Relaxed structures: Fm-3m NbN(100) on 6H SiC(10-10)

5 cells of NbN(100) on 1 of SiC(10-10), with [011] along [1-210]; the film is strained by −1.3% and −3.1% in the plane and +1.0% along its normal. The learned potential PET-MAD placed the film on the substrate, for up to three pairs of terminations. DFT then relaxed up to 6 Å on each side of the interface, with the rest of the substrate held and the rest of the film rigid, and the same atoms of each slab alone.

The interface (42 C, 30 N, 30 Nb and 42 Si atoms), relaxed in r2SCAN+rVV10:
144
Lattice="3.0743 0 0 0 15.0858 0 0 0 44.8" pbc="T T F"
Si 1.538 5.045 6.835
C 1.537 11.921 6.858
C 1.533 6.829 6.975
Si 1.532 10.199 7.104
Si 3.07 7.479 7.657
C 3.07 9.378 7.691
C 0.001 1.846 7.869
Si 3.073 0.132 7.995
Si 1.537 2.516 8.569
C 1.538 4.379 8.638
Si 1.536 12.536 8.567
C 1.537 14.413 8.597
Si 0.001 5.031 9.502
C 3.073 6.912 9.514
Si 3.073 10.065 9.53
C 3.074 11.944 9.507
Si 1.537 0.032 10.427
C 1.537 1.903 10.416
Si 1.535 7.527 10.384
C 1.536 9.428 10.387
Si 3.074 2.523 11.28
C 0.001 4.409 11.286
Si 3.074 12.567 11.278
C 3.074 14.45 11.277
Si 1.537 5.031 12.17
C 1.537 6.916 12.17
Si 1.537 10.062 12.17
C 1.537 11.948 12.17
Si 0 0.004 13.057
C 0 1.895 13.057
Si 0 7.547 13.057
C 0 9.438 13.057
Si 1.537 2.519 13.945
C 1.537 4.405 13.945
Si 1.537 12.574 13.945
C 1.537 14.459 13.945
Si 0 5.031 14.832
C 0 6.916 14.832
Si 0 10.062 14.832
C 0 11.948 14.832
Si 1.537 0.004 15.72
C 1.537 1.895 15.72
Si 1.537 7.547 15.72
C 1.537 9.438 15.72
Si 0 2.519 16.607
C 0 4.405 16.607
Si 0 12.574 16.607
C 0 14.459 16.607
Si 1.537 5.031 17.494
C 1.537 6.916 17.494
Si 1.537 10.062 17.494
C 1.537 11.948 17.494
Si 0 0.004 18.382
C 0 1.895 18.382
Si 0 7.547 18.382
C 0 9.438 18.382
Si 1.537 2.519 19.269
C 1.537 4.405 19.269
Si 1.537 12.574 19.269
C 1.537 14.459 19.269
Si 0 5.041 20.144
C 0 11.946 20.133
C 0 6.924 20.151
Si 0 10.057 20.193
Si 1.537 7.569 21.035
C 1.538 1.891 21.061
C 1.537 9.441 21.116
Si 1.538 15.079 21.055
Si 0.001 2.542 21.927
C 0 4.422 21.913
Si 0 12.536 21.892
C 0.001 14.436 21.952
C 1.537 11.878 22.726
Si 1.537 5.085 22.79
C 1.536 6.954 22.794
Si 1.535 9.999 22.986
C 0 1.866 23.735
Si 3.074 7.514 23.728
Si 0 15.066 23.736
C 3.072 9.458 23.976
Si 1.537 2.713 24.498
C 1.537 4.538 24.517
Si 1.537 12.426 24.462
C 1.537 14.293 24.598
Nb 0 5.024 26.006
Nb 0 11.059 26.116
Nb 0 8.113 26.21
Nb 0 14.18 26.381
Nb 0 2.112 26.597
N 1.537 6.572 26.668
N 1.537 9.632 26.675
N 1.537 12.556 26.842
N 1.537 0.558 26.911
N 1.537 3.745 26.996
N 0 8.1 28.563
N 0 14.121 28.679
N 0 2.029 28.81
Nb 1.537 6.614 28.84
Nb 1.537 9.566 28.901
Nb 1.537 0.519 29.02
Nb 1.537 3.557 29.022
N 0 11.103 28.952
Nb 1.537 12.634 28.994
N 0 5.093 29.061
Nb 3.074 8.102 30.818
Nb 3.074 14.106 30.934
Nb 3.074 2.058 31.087
N 1.537 6.658 31.184
N 1.537 9.555 31.212
Nb 0 11.095 31.216
N 1.537 0.504 31.316
N 1.536 3.588 31.278
Nb 3.074 5.16 31.27
N 1.537 12.643 31.276
Nb 1.538 0.545 33.428
N 0 2.054 33.428
Nb 1.538 3.563 33.428
N 0 5.071 33.428
Nb 1.538 6.58 33.428
N 0 8.088 33.428
Nb 1.538 9.597 33.428
N 0 11.106 33.428
Nb 1.538 12.614 33.428
N 0 14.123 33.428
N 1.539 0.545 35.604
N 1.539 3.562 35.604
N 1.539 6.579 35.604
N 1.539 9.596 35.604
N 1.539 12.614 35.604
Nb 0.001 2.054 35.818
Nb 0.001 5.071 35.818
Nb 0.001 8.088 35.818
Nb 0.001 11.105 35.818
Nb 0.001 14.122 35.818
Nb 1.544 0.54 37.751
Nb 1.544 3.558 37.751
Nb 1.544 6.575 37.751
Nb 1.544 9.592 37.751
Nb 1.544 12.609 37.751
N 0.008 2.051 38.047
N 0.008 5.068 38.047
N 0.008 8.085 38.047
N 0.008 11.102 38.047
N 0.008 14.119 38.047

The strained slab of Fm-3m NbN(100) alone (30 N and 30 Nb atoms), relaxed in r2SCAN+rVV10:
60
Lattice="3.0743 0 0 0 15.0858 0 0 0 25.6" pbc="T T F"
N 1.528 0.584 6.958
N 1.529 3.601 6.958
N 1.529 6.618 6.958
N 1.529 9.635 6.958
N 1.529 12.652 6.958
Nb 3.065 2.093 7.325
Nb 3.066 5.11 7.325
Nb 3.066 8.127 7.325
Nb 3.066 11.144 7.325
Nb 3.065 14.162 7.325
Nb 1.531 0.581 9.268
Nb 1.531 3.598 9.269
Nb 1.531 6.616 9.268
Nb 1.531 9.633 9.268
Nb 1.531 12.65 9.268
N 3.068 2.09 9.475
N 3.068 5.107 9.475
N 3.068 8.124 9.475
N 3.068 11.141 9.475
N 3.068 14.158 9.475
N 1.532 0.58 11.553
N 1.532 3.597 11.553
N 1.532 6.614 11.552
N 1.532 9.631 11.553
N 1.532 12.649 11.552
Nb 3.068 2.088 11.815
Nb 3.068 5.106 11.815
Nb 3.068 8.123 11.815
Nb 3.068 11.14 11.815
Nb 3.068 14.157 11.815
Nb 1.541 0.577 13.926
N 0.004 2.085 13.926
Nb 1.541 3.594 13.926
N 0.004 5.102 13.926
Nb 1.541 6.611 13.926
N 0.004 8.119 13.926
Nb 1.541 9.628 13.926
N 0.004 11.137 13.926
Nb 1.541 12.645 13.926
N 0.004 14.154 13.926
N 1.543 0.576 16.102
N 1.543 3.593 16.102
N 1.543 6.61 16.102
N 1.543 9.627 16.102
N 1.543 12.645 16.102
Nb 0.005 2.084 16.315
Nb 0.005 5.102 16.315
Nb 0.005 8.119 16.315
Nb 0.005 11.136 16.315
Nb 0.005 14.153 16.315
Nb 1.547 0.572 18.248
Nb 1.547 3.589 18.248
Nb 1.547 6.606 18.248
Nb 1.547 9.623 18.248
Nb 1.547 12.64 18.248
N 0.011 2.082 18.544
N 0.011 5.099 18.544
N 0.011 8.116 18.544
N 0.011 11.133 18.544
N 0.011 14.15 18.544

The interface (42 C, 30 N, 30 Nb and 42 Si atoms), relaxed in r2SCAN+rVV10:
144
Lattice="3.0743 0 0 0 15.0858 0 0 0 44.8" pbc="T T F"
C 1.539 1.813 6.632
Si 1.536 0.103 6.703
Si 0 2.552 7.274
C 0.001 14.342 7.285
Si 3.072 12.49 7.383
C 3.072 4.348 7.508
Si 1.535 5.103 8.121
C 1.536 11.892 8.254
C 1.534 6.904 8.376
Si 1.535 10.034 8.395
Si 3.071 7.5 9.093
Si 0.001 0.03 9.167
C 0.001 1.878 9.156
C 3.072 9.418 9.166
Si 1.538 2.534 10.012
C 1.538 4.403 10.036
C 1.538 14.433 10.008
Si 1.536 12.566 10.053
Si 0 5.029 10.896
C 3.074 6.921 10.941
C 3.074 11.932 10.914
Si 3.073 10.047 10.96
Si 1.537 0.019 11.811
C 1.537 1.891 11.808
Si 1.536 7.52 11.801
C 1.536 9.431 11.809
Si 0 2.519 12.693
C 0 4.405 12.693
Si 0 12.574 12.693
C 0 14.459 12.693
Si 1.537 5.031 13.581
C 1.537 6.916 13.581
Si 1.537 10.062 13.581
C 1.537 11.948 13.581
Si 0 0.004 14.468
C 0 1.895 14.468
Si 0 7.547 14.468
C 0 9.438 14.468
Si 1.537 2.519 15.356
C 1.537 4.405 15.356
Si 1.537 12.574 15.356
C 1.537 14.459 15.356
Si 0 5.031 16.243
C 0 6.916 16.243
Si 0 10.062 16.243
C 0 11.948 16.243
Si 1.537 0.004 17.131
C 1.537 1.895 17.131
Si 1.537 7.547 17.131
C 1.537 9.438 17.131
Si 0 2.519 18.018
C 0 4.405 18.018
Si 0 12.574 18.018
C 0 14.459 18.018
Si 1.537 5.031 18.906
C 1.537 6.916 18.906
Si 1.537 10.062 18.906
C 1.537 11.948 18.906
Si 3.071 0.002 19.85
C 3.073 1.891 19.823
Si 0 7.548 19.751
C 0 9.435 19.756
Si 1.536 2.494 20.738
C 1.537 4.383 20.673
Si 1.536 12.596 20.693
C 1.533 14.47 20.773
Si 0 5.012 21.527
C 0 6.889 21.489
Si 0 10.069 21.505
C 3.073 11.951 21.572
Si 1.537 7.53 22.318
C 1.537 9.392 22.324
C 1.537 1.898 22.56
Si 1.539 0.008 22.652
C 0 4.443 23.306
Si 0 12.611 23.345
Si 0 2.55 23.468
C 0.002 14.462 23.555
C 1.537 6.924 24.087
Si 1.537 9.957 24.075
Si 1.537 5.048 24.158
C 1.538 11.8 24.167
Si 0 7.54 24.899
C 0 9.413 24.977
N 1.537 4.535 25.852
Nb 0 11.798 25.945
Nb 0 14.929 25.995
N 1.537 1.27 26.053
Nb 0 2.719 26.242
N 1.537 13.34 26.253
Nb 0 5.66 26.996
N 1.537 7.327 27.171
Nb 0 9.091 27.238
N 1.537 10.835 27.217
Nb 1.537 12.976 28.249
Nb 1.537 1.214 28.321
N 0 14.659 28.301
Nb 1.537 4.052 28.904
N 0 5.643 29.208
Nb 1.537 7.215 29.162
N 0 2.498 29.251
Nb 1.537 10.241 29.258
N 0 8.691 29.426
N 0 11.85 29.358
N 1.537 4.112 31.2
N 1.537 1.124 31.31
N 1.537 13.351 31.313
Nb 0 2.6 31.481
N 1.537 7.15 31.475
N 1.537 10.328 31.486
Nb 0 11.933 31.528
Nb 0 5.572 31.561
Nb 0 8.743 31.569
Nb 0 14.767 31.622
Nb 1.538 1.183 33.696
N 0.001 2.692 33.696
Nb 1.538 4.2 33.696
N 0.001 5.709 33.696
Nb 1.538 7.218 33.696
N 0.001 8.726 33.696
Nb 1.538 10.235 33.696
N 0.001 11.743 33.696
Nb 1.538 13.252 33.696
N 0.001 14.761 33.696
N 1.539 1.183 35.872
N 1.539 4.2 35.872
N 1.539 7.217 35.872
N 1.539 10.234 35.872
N 1.539 13.251 35.872
Nb 0.001 2.691 36.085
Nb 0.001 5.708 36.085
Nb 0.001 8.726 36.085
Nb 0.001 11.743 36.085
Nb 0.001 14.76 36.085
Nb 1.544 1.178 38.018
Nb 1.544 4.195 38.018
Nb 1.544 7.213 38.018
Nb 1.544 10.23 38.018
Nb 1.544 13.247 38.018
N 0.008 2.688 38.315
N 0.008 5.705 38.315
N 0.008 8.723 38.315
N 0.008 11.74 38.315
N 0.008 14.757 38.315

The interface (42 C, 30 N, 30 Nb and 42 Si atoms), relaxed in r2SCAN+rVV10:
144
Lattice="3.0743 0 0 0 15.0858 0 0 0 44.8" pbc="T T F"
Si 3.066 12.787 6.515
C 1.531 11.799 7.09
Si 1.53 9.98 7.335
C 1.536 5.955 7.836
C 3.067 9.108 7.808
Si 0.001 0.016 8.043
C 3.073 1.814 8.042
Si 3.071 7.008 8.065
Si 1.535 2.582 8.646
C 1.535 4.7 8.758
Si 1.537 12.525 8.929
C 1.538 14.396 8.87
Si 3.073 5.052 9.844
Si 3.074 9.995 9.805
C 0 11.881 9.769
C 0.001 6.914 9.921
Si 1.538 0.061 10.642
C 1.538 1.963 10.597
Si 1.537 7.526 10.718
C 1.537 9.413 10.658
Si 0 2.513 11.524
C 0.001 14.475 11.532
C 0 4.388 11.578
Si 0 12.585 11.57
Si 1.537 5.031 12.453
C 1.537 6.916 12.453
Si 1.537 10.062 12.453
C 1.537 11.948 12.453
Si 0 0.004 13.34
C 0 1.895 13.34
Si 0 7.547 13.34
C 0 9.438 13.34
Si 1.537 2.519 14.227
C 1.537 4.405 14.227
Si 1.537 12.574 14.227
C 1.537 14.459 14.227
Si 0 5.031 15.115
C 0 6.916 15.115
Si 0 10.062 15.115
C 0 11.948 15.115
Si 1.537 0.004 16.002
C 1.537 1.895 16.002
Si 1.537 7.547 16.002
C 1.537 9.438 16.002
Si 0 2.519 16.89
C 0 4.405 16.89
Si 0 12.574 16.89
C 0 14.459 16.89
Si 1.537 5.031 17.777
C 1.537 6.916 17.777
Si 1.537 10.062 17.777
C 1.537 11.948 17.777
Si 0 0.004 18.665
C 0 1.895 18.665
Si 0 7.547 18.665
C 0 9.438 18.665
Si 1.537 2.519 19.552
C 1.537 4.405 19.552
Si 1.537 12.574 19.552
C 1.537 14.459 19.552
Si 0 5.053 20.39
C 0 6.932 20.418
Si 3.073 10.091 20.472
C 0 11.963 20.494
C 1.536 1.871 21.298
Si 1.537 7.569 21.296
Si 1.537 15.049 21.343
C 1.535 9.448 21.386
Si 3.073 2.503 22.137
C 0 4.383 22.132
C 0 14.458 22.244
Si 0.003 12.567 22.38
Si 1.537 5.006 22.961
C 1.537 6.873 23.015
Si 1.538 10.098 23.192
C 1.54 11.942 23.277
C 0 1.946 23.897
Si 0 0.034 24.012
Si 0 7.438 23.969
C 0.001 9.312 24.15
Si 1.537 2.513 24.719
C 1.538 4.452 24.792
C 1.537 14.73 24.933
Si 0 5.413 25.318
Nb 1.536 12.752 25.82
Nb 1.537 9.718 25.932
N 3.073 11.269 26.219
N 0.001 8.553 26.859
Nb 1.535 0.417 27.029
Nb 1.539 3.616 27.079
N 0 5.355 27.056
Nb 1.539 7.039 27.131
N 3.072 13.699 27.119
N 0.001 2.004 27.163
Nb 3.072 11.79 28.312
Nb 3.06 8.641 28.934
N 1.532 10.216 28.866
Nb 3.069 2.532 29.133
Nb 3.068 14.505 29.121
Nb 3.063 5.687 29.161
N 1.529 4.061 29.272
N 1.523 7.164 29.344
N 1.533 12.957 29.346
N 1.532 0.956 29.407
N 3.073 8.64 31.29
N 3.071 2.469 31.445
N 0.002 5.564 31.406
N 3.064 11.531 31.39
N 3.067 14.515 31.429
Nb 1.525 12.963 31.519
Nb 1.534 0.933 31.559
Nb 1.536 3.977 31.557
Nb 1.55 7.136 31.603
Nb 1.528 10.107 31.596
N 1.524 1.006 33.715
Nb 3.061 2.514 33.715
N 1.524 4.023 33.715
Nb 3.061 5.531 33.715
N 1.524 7.04 33.715
Nb 3.061 8.549 33.715
N 1.524 10.057 33.715
Nb 3.061 11.566 33.715
N 1.524 13.074 33.715
Nb 3.061 14.583 33.715
N 3.062 2.514 35.89
N 3.062 5.531 35.89
N 3.062 8.548 35.89
N 3.062 11.565 35.89
N 3.062 14.582 35.89
Nb 1.524 1.005 36.104
Nb 1.524 4.022 36.104
Nb 1.524 7.039 36.104
Nb 1.524 10.057 36.104
Nb 1.524 13.074 36.104
Nb 3.067 2.509 38.037
Nb 3.067 5.526 38.037
Nb 3.067 8.543 38.037
Nb 3.067 11.561 38.037
Nb 3.067 14.578 38.037
N 1.531 1.002 38.333
N 1.531 4.019 38.333
N 1.531 7.036 38.333
N 1.531 10.054 38.333
N 1.531 13.071 38.333
